Relaxed structures: Im-3m Na(110) on R-3c FeBO3(10-14)

8 cells of Na(110) on 3 of FeBO3(10-14), with [001] along [3-2-1-1]; the film is strained by +4.9% and −4.5% in the plane and −0.5% along its normal. The learned potential PET-MAD placed the film on the substrate, for up to three pairs of terminations. DFT then relaxed up to 6 Å on each side of the interface, with the rest of the substrate held and the rest of the film rigid, and the same atoms of each slab alone.

The strained slab of Im-3m Na(110) alone (Na32), relaxed in r2SCAN+rVV10:
32
Lattice="4.6139 7.1662 0 -9.2278 7.1662 0 0 0 22.4" pbc="T T F"
Na -2.84 2.409 6.745
Na -4.004 5.983 6.743
Na -0.544 5.989 6.749
Na -1.686 9.574 6.748
Na 0.622 2.409 6.756
Na -7.464 5.987 6.75
Na 2.916 5.985 6.751
Na -5.146 9.571 6.759
Na -0.552 0.615 9.67
Na -5.165 4.204 9.671
Na -1.704 4.202 9.669
Na 1.756 4.202 9.673
Na -6.32 7.785 9.674
Na -2.857 7.779 9.666
Na 0.604 7.795 9.668
Na -4.01 11.37 9.673
Na -2.849 2.413 12.63
Na 0.611 2.413 12.63
Na -7.463 5.996 12.63
Na -4.003 5.996 12.63
Na -0.542 5.996 12.63
Na 2.918 5.996 12.63
Na -5.156 9.579 12.63
Na -1.696 9.579 12.63
Na -0.542 0.625 15.571
Na -5.156 4.208 15.571
Na -1.696 4.208 15.571
Na 1.765 4.208 15.571
Na -6.309 7.792 15.571
Na -2.849 7.792 15.571
Na 0.612 7.792 15.571
Na -4.002 11.375 15.571
